Relaxed structures from a DFT study of HCOO adsorbed on Rh(111) precovered with 6.0 Cl per nm²

They can include metastable forms and reference structures, such as a clean host or a free molecule. Learned potentials proposed many of the starting structures, and made any amorphous part.

A slab (CCl6HO2Rh64), relaxed in rev-vdW-DF2 with the first 32 atoms held:
74
Lattice="10.7803 0 0 -5.3901 9.336 0 0 0 22.5" pbc="T T F"
Rh 0 1.556 6
Rh 2.695 1.556 6
Rh 5.39 1.556 6
Rh 8.085 1.556 6
Rh -1.347 3.89 6
Rh 1.347 3.89 6
Rh 4.043 3.89 6
Rh 6.738 3.89 6
Rh -2.695 6.224 6
Rh 0 6.224 6
Rh 2.695 6.224 6
Rh 5.39 6.224 6
Rh -4.043 8.558 6
Rh -1.348 8.558 6
Rh 1.348 8.558 6
Rh 4.043 8.558 6
Rh 1.347 0.778 8.2
Rh 4.043 0.778 8.2
Rh 6.738 0.778 8.2
Rh 9.433 0.778 8.2
Rh 0 3.112 8.2
Rh 2.695 3.112 8.2
Rh 5.39 3.112 8.2
Rh 8.085 3.112 8.2
Rh -1.347 5.446 8.2
Rh 1.347 5.446 8.2
Rh 4.043 5.446 8.2
Rh 6.738 5.446 8.2
Rh -2.695 7.78 8.2
Rh 0 7.78 8.2
Rh 2.695 7.78 8.2
Rh 5.39 7.78 8.2
Rh 10.774 0.008 10.374
Rh -1.346 2.334 10.355
Rh 1.36 2.334 10.367
Rh 4.037 2.344 10.366
Rh 6.724 2.323 10.373
Rh -0.011 4.665 10.386
Rh 2.684 4.679 10.407
Rh 5.396 4.67 10.367
Rh 8.084 4.667 10.362
Rh -1.357 7.019 10.369
Rh 1.339 6.992 10.391
Rh 4.034 6.998 10.39
Rh 6.729 6.997 10.4
Rh -2.71 9.332 10.374
Rh 0.006 9.328 10.369
Rh 2.701 9.334 10.407
Rh 8.08 1.53 12.533
Rh 0.029 1.574 12.548
Rh 2.698 1.57 12.522
Rh 5.401 1.552 12.524
Rh -1.353 3.883 12.508
Rh 4.042 3.901 12.547
Rh 6.722 3.884 12.529
Rh -0.025 6.234 12.548
Rh -1.356 8.556 12.52
Rh 1.353 3.887 12.555
Rh -2.69 6.247 12.559
Rh 2.643 6.232 12.582
Rh 5.399 6.185 12.552
Rh -4.06 8.562 12.557
Rh 1.376 8.556 12.567
Rh 4.055 8.588 12.551
Cl 4.077 0.819 14.402
Cl 8.082 2.961 14.425
Cl 4.99 4.784 14.529
Cl -1.35 6.27 14.546
Cl 5.394 8.432 14.539
Cl 0.775 2.763 14.554
O 1.444 8.462 14.647
O 2.437 6.416 14.657
C 1.934 7.436 15.208
H 1.92 7.436 16.314

A slab (CCl6HO2Rh64), relaxed in rev-vdW-DF2 with the first 32 atoms held:
74
Lattice="10.7803 0 0 -5.3901 9.336 0 0 0 22.5" pbc="T T F"
Rh 0 1.556 6
Rh 2.695 1.556 6
Rh 5.39 1.556 6
Rh 8.085 1.556 6
Rh -1.347 3.89 6
Rh 1.347 3.89 6
Rh 4.043 3.89 6
Rh 6.738 3.89 6
Rh -2.695 6.224 6
Rh 0 6.224 6
Rh 2.695 6.224 6
Rh 5.39 6.224 6
Rh -4.043 8.558 6
Rh -1.348 8.558 6
Rh 1.348 8.558 6
Rh 4.043 8.558 6
Rh 1.347 0.778 8.2
Rh 4.043 0.778 8.2
Rh 6.738 0.778 8.2
Rh 9.433 0.778 8.2
Rh 0 3.112 8.2
Rh 2.695 3.112 8.2
Rh 5.39 3.112 8.2
Rh 8.085 3.112 8.2
Rh -1.347 5.446 8.2
Rh 1.347 5.446 8.2
Rh 4.043 5.446 8.2
Rh 6.738 5.446 8.2
Rh -2.695 7.78 8.2
Rh 0 7.78 8.2
Rh 2.695 7.78 8.2
Rh 5.39 7.78 8.2
Rh 2.681 0.002 10.38
Rh 5.393 0.001 10.371
Rh 10.776 0.002 10.357
Rh -1.352 2.349 10.375
Rh 1.35 2.322 10.401
Rh 4.034 2.341 10.366
Rh 6.729 2.32 10.397
Rh 0.013 4.659 10.371
Rh 2.703 4.673 10.414
Rh 5.379 4.681 10.379
Rh 8.073 4.659 10.37
Rh -4.036 6.995 10.366
Rh -1.346 7.008 10.366
Rh 1.335 6.988 10.394
Rh 4.037 7.011 10.392
Rh 2.687 9.328 10.367
Rh 5.409 1.531 12.531
Rh 0.011 1.574 12.546
Rh 8.058 1.57 12.539
Rh -1.36 3.878 12.531
Rh -2.696 6.224 12.515
Rh 0.008 6.222 12.524
Rh 5.404 6.247 12.547
Rh -4.039 8.539 12.549
Rh -1.347 8.534 12.52
Rh 4.026 8.562 12.51
Rh 2.66 1.545 12.56
Rh 1.371 3.869 12.559
Rh 4.056 3.927 12.564
Rh 6.73 3.885 12.557
Rh 2.687 6.23 12.585
Rh 1.346 8.533 12.575
Cl 4.019 0.638 14.402
Cl 9.372 0.868 14.403
Cl -1.344 5.45 14.403
Cl 5.441 3.812 14.541
Cl 6.093 7.422 14.549
O 2.647 6.449 14.654
O 1.37 8.333 14.655
Cl 1.5 3.319 14.777
C 2.006 7.388 15.209
H 2.003 7.383 16.316

A slab (CCl6HO2Rh64), relaxed in rev-vdW-DF2 with the first 32 atoms held:
74
Lattice="10.7803 0 0 -5.3901 9.336 0 0 0 22.5" pbc="T T F"
Rh 0 1.556 6
Rh 2.695 1.556 6
Rh 5.39 1.556 6
Rh 8.085 1.556 6
Rh -1.347 3.89 6
Rh 1.347 3.89 6
Rh 4.043 3.89 6
Rh 6.738 3.89 6
Rh -2.695 6.224 6
Rh 0 6.224 6
Rh 2.695 6.224 6
Rh 5.39 6.224 6
Rh -4.043 8.558 6
Rh -1.348 8.558 6
Rh 1.348 8.558 6
Rh 4.043 8.558 6
Rh 1.347 0.778 8.2
Rh 4.043 0.778 8.2
Rh 6.738 0.778 8.2
Rh 9.433 0.778 8.2
Rh 0 3.112 8.2
Rh 2.695 3.112 8.2
Rh 5.39 3.112 8.2
Rh 8.085 3.112 8.2
Rh -1.347 5.446 8.2
Rh 1.347 5.446 8.2
Rh 4.043 5.446 8.2
Rh 6.738 5.446 8.2
Rh -2.695 7.78 8.2
Rh 0 7.78 8.2
Rh 2.695 7.78 8.2
Rh 5.39 7.78 8.2
Rh 2.683 0.013 10.396
Rh 5.39 0.013 10.4
Rh 1.351 2.32 10.403
Rh 4.038 2.336 10.374
Rh 6.736 2.327 10.37
Rh -1.347 2.351 10.37
Rh 0.012 4.665 10.365
Rh 2.7 4.686 10.377
Rh 5.371 4.671 10.404
Rh 8.071 4.664 10.371
Rh -4.036 6.992 10.368
Rh -1.352 7.017 10.365
Rh 1.327 7.005 10.391
Rh 4.035 7.015 10.393
Rh 2.69 9.332 10.364
Rh 5.389 9.333 10.353
Rh 0.005 1.571 12.542
Rh 8.081 1.569 12.516
Rh -1.34 3.882 12.528
Rh 1.338 3.901 12.527
Rh 4.023 3.938 12.546
Rh 6.729 3.88 12.549
Rh -2.709 6.21 12.518
Rh -0.001 6.234 12.517
Rh -4.047 8.524 12.548
Rh -1.348 8.555 12.539
Rh 4.031 8.56 12.508
Rh 2.668 1.504 12.604
Rh 5.427 1.562 12.553
Rh 5.393 6.221 12.558
Rh 2.681 6.258 12.583
Rh 1.337 8.548 12.574
Cl 9.46 0.873 14.408
Cl -1.301 5.417 14.413
Cl 2.589 3.438 14.462
Cl 3.544 0.178 14.593
Cl 6.13 2.786 14.553
Cl 6.051 7.302 14.551
O 2.606 6.489 14.663
O 1.385 8.41 14.652
C 1.997 7.453 15.212
H 2 7.462 16.318

A slab (CCl6HO2Rh64), relaxed in rev-vdW-DF2 with the first 32 atoms held:
74
Lattice="10.7803 0 0 -5.3901 9.336 0 0 0 22.5" pbc="T T F"
Rh 0 1.556 6
Rh 2.695 1.556 6
Rh 5.39 1.556 6
Rh 8.085 1.556 6
Rh -1.347 3.89 6
Rh 1.347 3.89 6
Rh 4.043 3.89 6
Rh 6.738 3.89 6
Rh -2.695 6.224 6
Rh 0 6.224 6
Rh 2.695 6.224 6
Rh 5.39 6.224 6
Rh -4.043 8.558 6
Rh -1.348 8.558 6
Rh 1.348 8.558 6
Rh 4.043 8.558 6
Rh 1.347 0.778 8.2
Rh 4.043 0.778 8.2
Rh 6.738 0.778 8.2
Rh 9.433 0.778 8.2
Rh 0 3.112 8.2
Rh 2.695 3.112 8.2
Rh 5.39 3.112 8.2
Rh 8.085 3.112 8.2
Rh -1.347 5.446 8.2
Rh 1.347 5.446 8.2
Rh 4.043 5.446 8.2
Rh 6.738 5.446 8.2
Rh -2.695 7.78 8.2
Rh 0 7.78 8.2
Rh 2.695 7.78 8.2
Rh 5.39 7.78 8.2
Rh -0.001 0 10.413
Rh 2.681 0.014 10.372
Rh 8.098 0 10.37
Rh 1.338 2.342 10.396
Rh 4.052 2.33 10.368
Rh 6.74 2.34 10.363
Rh 9.425 2.326 10.4
Rh -2.703 4.683 10.37
Rh -0.007 4.655 10.37
Rh 2.697 4.661 10.362
Rh 5.386 4.671 10.412
Rh -1.346 6.998 10.369
Rh 1.344 7.016 10.365
Rh 4.03 6.99 10.392
Rh 6.722 7.005 10.371
Rh -0.014 9.334 10.369
Rh 8.106 1.538 12.528
Rh 5.387 1.552 12.523
Rh 1.316 3.878 12.53
Rh -2.694 6.224 12.523
Rh -0.009 6.239 12.524
Rh 2.689 6.228 12.521
Rh 1.341 8.543 12.524
Rh -4.049 8.585 12.535
Rh -1.339 8.565 12.529
Rh 0 1.557 12.582
Rh 2.712 1.575 12.559
Rh -1.373 3.9 12.563
Rh 4.067 3.873 12.553
Rh 6.736 3.916 12.555
Rh 5.357 6.213 12.58
Rh 4.057 8.53 12.58
Cl 6.751 0.708 14.398
Cl 1.307 5.541 14.407
Cl -2.668 7.908 14.416
Cl 3.509 2.694 14.544
Cl 8.048 4.105 14.53
O 5.245 6.341 14.656
O 4.016 8.257 14.652
Cl 0.06 1.752 14.848
C 4.614 7.292 15.209
H 4.583 7.276 16.314
